Relaxed structures from a DFT study of the gas-phase protolysis MoOF4 + HI → MoOF3I + HF

They can include metastable forms and fragments. Learned potentials proposed many of the starting structures.

The products' complex (4 F, 1 H, 1 I, 1 Mo and 1 O atoms, singlet), relaxed in ωB97X-D3(BJ):
8
pbc="F F F"
Mo 0.254 -0.673 0.026
F -0.223 -0.938 1.779
F -1.503 -0.96 -0.43
F -0.828 1.51 0.724
F 1.697 0.291 0.628
O 0.96 -2.054 -0.478
I 0.41 0.799 -2.189
H -0.766 2.025 -0.06
